Relaxed surfaces of Fe3Sn4 (C2/m)

Miller indices refer to the conventional cell with roughly a = 12.4 Å, b = 4.2 Å, c = 5.3 Å, beta = 108.8°. A slab's termination, or an adsorbate's site, needn't be the most stable one. Unless it was free, the lattice is the bulk crystal's, which may come from another functional.

A (20-1) slab (12 Fe and 16 Sn atoms), relaxed in r2SCAN:
28
Lattice="4.2071 0 0 -2.1036 6.831 0 0 0 32.6172" pbc="T T F"
Sn 0 2.336 7.472
Sn 0 5.686 8.393
Fe 2.104 1.486 9.048
Fe 2.104 4.145 9.18
Fe 0 0.111 9.578
Sn 0 2.862 10.341
Sn 2.104 0.539 11.56
Sn 2.104 5.174 11.713
Sn 0 2.91 13.204
Fe 0 5.636 13.69
Fe 2.104 1.513 13.997
Fe 2.104 4.267 14.257
Sn 0 0.137 14.846
Sn 0 4.736 16.197
Sn 2.104 2.523 16.415
Sn 0 0.292 17.765
Fe 0 2.992 18.354
Fe 0 5.747 18.614
Fe 2.104 1.623 18.921
Sn 2.104 4.35 19.407
Sn 0 2.085 20.897
Sn 0 6.72 21.051
Sn 2.104 4.397 22.27
Fe 0 0.317 23.032
Fe 0 3.112 23.431
Fe 0 5.772 23.564
Sn 2.104 1.572 24.218
Sn 2.104 4.922 25.14

A (112) slab (36 Fe and 48 Sn atoms), relaxed in r2SCAN:
84
Lattice="11.3255 0 0 4.9346 11.5298 0 0 0 26.532" pbc="T T F"
Sn 6.787 3.55 7.255
Sn 6.156 7.769 7.362
Sn 14.785 9.245 7.417
Sn 9.377 1.844 7.658
Fe 10.093 10.639 7.722
Sn 4.21 4.757 8.547
Sn 12.691 7.332 8.636
Sn 4.538 1.478 8.758
Sn 12.488 10.77 8.755
Fe 6.603 5.678 8.995
Sn 0.73 0.737 9.227
Fe 8.586 3.999 9.219
Sn 11.264 4.227 9.18
Sn 9.025 6.624 9.232
Fe 10.531 8.717 9.178
Fe 5.501 9.595 9.215
Fe 2.326 2.882 9.267
Sn 8.142 10.013 9.28
Fe 4.109 7.477 9.417
Fe 7.268 1.87 9.482
Fe 13.512 5.234 10.109
Sn 9.658 1.957 10.841
Sn 6.396 7.626 10.83
Sn 14.939 10.063 10.86
Fe 11.148 6.712 11.038
Fe 2.894 0.933 11.052
Sn 6.766 4.11 11.072
Fe 4.539 5.626 11.192
Fe 12.844 11.518 11.297
Fe 9.613 4.663 11.413
Fe 6.416 10.368 11.365
Sn 5.68 1.324 11.594
Sn 13.91 7.347 11.623
Sn 11.169 9.478 11.586
Sn 3.031 3.498 11.789
Sn 0.965 1.22 12.828
Sn 11.928 4.837 12.836
Sn 9.12 6.999 12.769
Sn 8.694 10.454 12.789
Fe 13.432 9.649 13.116
Fe 5.29 3.726 13.204
Fe 10.244 2.808 13.291
Fe 11.943 7.516 13.344
Fe 6.989 8.433 13.258
Fe 3.801 1.593 13.433
Sn 5.306 6.405 13.713
Sn 4.943 10.021 13.721
Sn 8.539 0.788 13.76
Sn 8.113 4.243 13.78
Sn 14.202 7.744 14.76
Sn 3.323 3.895 14.926
Sn 6.064 1.764 14.963
Sn 11.554 9.918 14.955
Fe 7.62 6.579 15.136
Fe 10.817 0.874 15.184
Fe 9.324 11.253 15.252
Fe 12.694 5.615 15.357
Fe 6.085 4.53 15.511
Sn 10.467 7.132 15.477
Fe 14.339 10.308 15.497
Sn 2.294 1.178 15.689
Sn 10.838 3.615 15.719
Sn 7.575 9.285 15.708
Fe 3.721 6.008 16.44
Fe 1.799 3.764 17.132
Fe 9.965 9.372 17.067
Sn 9.092 1.229 17.271
Fe 11.733 1.646 17.334
Sn 8.209 4.617 17.317
Fe 8.647 7.242 17.329
Fe 3.581 8.36 17.282
Sn 5.178 10.505 17.322
Fe 6.702 2.524 17.371
Sn 5.969 7.014 17.369
Fe 10.631 5.564 17.554
Sn 4.746 0.471 17.793
Sn 12.695 9.765 17.791
Sn 4.542 3.91 17.913
Sn 13.023 6.484 18.003
Fe 7.14 0.603 18.828
Sn 7.856 9.397 18.891
Sn 2.449 1.996 19.132
Sn 11.077 3.472 19.186
Sn 10.445 7.691 19.294

A (510) slab (30 Fe and 40 Sn atoms), relaxed in r2SCAN:
70
Lattice="10.6832 0 0 3.3862 12.0756 0 0 0 23.2767" pbc="T T F"
Sn 3.576 1.588 7.065
Sn 8.918 1.588 7.065
Sn 6.177 3.889 7.133
Sn 11.519 3.889 7.133
Fe 8.332 11.182 7.596
Fe 13.674 11.182 7.596
Fe 0.803 1.335 7.702
Fe 6.145 1.335 7.702
Fe 1.841 6.218 7.677
Fe 7.182 6.218 7.677
Sn 3.262 8.498 7.666
Sn 8.604 8.498 7.666
Sn 5.645 11.008 7.754
Sn 10.986 11.008 7.754
Sn 3.663 5.19 9.194
Sn 9.005 5.19 9.194
Sn 5.716 7.797 9.195
Sn 11.058 7.797 9.195
Fe 5.057 2.735 9.456
Fe 10.399 2.735 9.456
Fe 7.283 9.929 9.537
Fe 12.624 9.929 9.537
Fe 6.247 5.015 9.712
Fe 11.588 5.015 9.712
Sn 2.356 2.484 9.79
Sn 7.697 2.484 9.79
Sn 5.353 0.062 10.018
Sn 10.694 0.062 10.018
Sn 5.879 11.35 11.287
Sn 11.221 11.35 11.287
Sn 3.525 8.905 11.392
Sn 8.867 8.905 11.392
Fe 5.043 6.409 11.501
Fe 10.385 6.409 11.501
Fe 3.911 1.499 11.638
Fe 9.252 1.499 11.638
Fe 6.164 8.666 11.776
Fe 11.506 8.666 11.776
Sn 2.341 6.169 11.884
Sn 7.683 6.169 11.884
Sn 5.329 3.724 11.99
Sn 10.671 3.724 11.99
Sn 2.469 2.937 13.259
Sn 7.81 2.937 13.259
Sn 5.466 0.514 13.487
Sn 10.808 0.514 13.487
Fe 4.961 10.059 13.565
Fe 10.303 10.059 13.565
Fe 3.925 5.145 13.739
Fe 9.267 5.145 13.739
Fe 2.765 0.264 13.821
Fe 8.106 0.264 13.821
Sn 5.492 7.277 14.081
Sn 10.834 7.277 14.081
Sn 7.544 9.884 14.083
Sn 12.886 9.884 14.083
Sn 5.563 4.066 15.523
Sn 10.905 4.066 15.523
Fe 1.677 1.664 15.574
Fe 7.018 1.664 15.574
Sn 2.604 6.577 15.611
Sn 7.946 6.577 15.611
Fe 4.026 8.856 15.6
Fe 9.367 8.856 15.6
Fe 2.875 3.893 15.681
Fe 8.217 3.893 15.681
Sn 5.031 11.185 16.144
Sn 10.372 11.185 16.144
Sn 4.245 1.411 16.212
Sn 9.587 1.411 16.212

A (311) slab (30 Fe and 40 Sn atoms), relaxed in r2SCAN:
70
Lattice="9.6368 0 0 -3.3841 12.0762 0 0 0 25.0355" pbc="T T F"
Sn 1.159 4.275 7.343
Sn 4.285 10.313 7.343
Sn 0.712 0.867 7.836
Sn 3.766 1.498 7.809
Sn 3.838 6.905 7.836
Sn 6.892 7.536 7.809
Fe 3.703 4.124 8.03
Fe -2.808 10.162 8.03
Fe -1.129 5.415 8.112
Fe 1.997 11.453 8.112
Fe 8.68 2.932 8.175
Fe 2.17 8.97 8.175
Sn 6.242 4.224 8.481
Sn -0.269 10.262 8.481
Sn 6.851 1.325 9.219
Sn 0.341 7.363 9.219
Fe -0.315 1.575 10.224
Fe 4.446 2.873 10.177
Fe 2.811 7.613 10.224
Fe -2.064 8.911 10.177
Fe 4.592 0.285 10.256
Sn -0.114 4.221 10.329
Sn 2.703 4.99 10.299
Fe 7.718 6.324 10.256
Sn 3.012 10.259 10.329
Sn 5.829 11.028 10.299
Sn 2.203 1.667 10.947
Sn 5.33 7.705 10.947
Sn 5.943 4.786 11.598
Sn -0.567 10.824 11.598
Fe 0.434 0.208 12.543
Sn 5.466 1.593 12.456
Fe 3.661 3.67 12.493
Fe -1.208 4.958 12.518
Fe 3.56 6.246 12.543
Sn -1.044 7.631 12.456
Fe 6.788 9.708 12.493
Fe 1.919 10.996 12.518
Sn 8.265 2.285 12.579
Sn 1.755 8.323 12.579
Sn 1.278 5.13 13.438
Sn 4.405 11.168 13.438
Sn 1.892 2.211 14.088
Sn 5.018 8.249 14.088
Sn 4.518 4.926 14.737
Sn 7.335 5.695 14.707
Sn -1.992 10.964 14.737
Sn 0.825 11.733 14.707
Fe 4.41 2.303 14.811
Fe -0.497 3.593 14.779
Fe -2.1 8.341 14.811
Fe 2.63 9.631 14.779
Fe 9.286 1.005 14.859
Fe 2.776 7.043 14.859
Sn 6.881 2.553 15.817
Sn 0.37 8.591 15.817
Sn 0.98 5.693 16.555
Sn 4.106 11.731 16.555
Fe 5.052 0.946 16.861
Fe 8.351 4.501 16.923
Fe -1.459 6.984 16.861
Fe 1.84 10.539 16.923
Fe 3.519 5.792 17.006
Fe -2.992 11.83 17.006
Sn 0.329 2.38 17.227
Sn 3.383 3.012 17.199
Sn 3.455 8.419 17.227
Sn 6.51 9.05 17.199
Sn 6.062 5.641 17.692
Sn -0.448 11.679 17.692
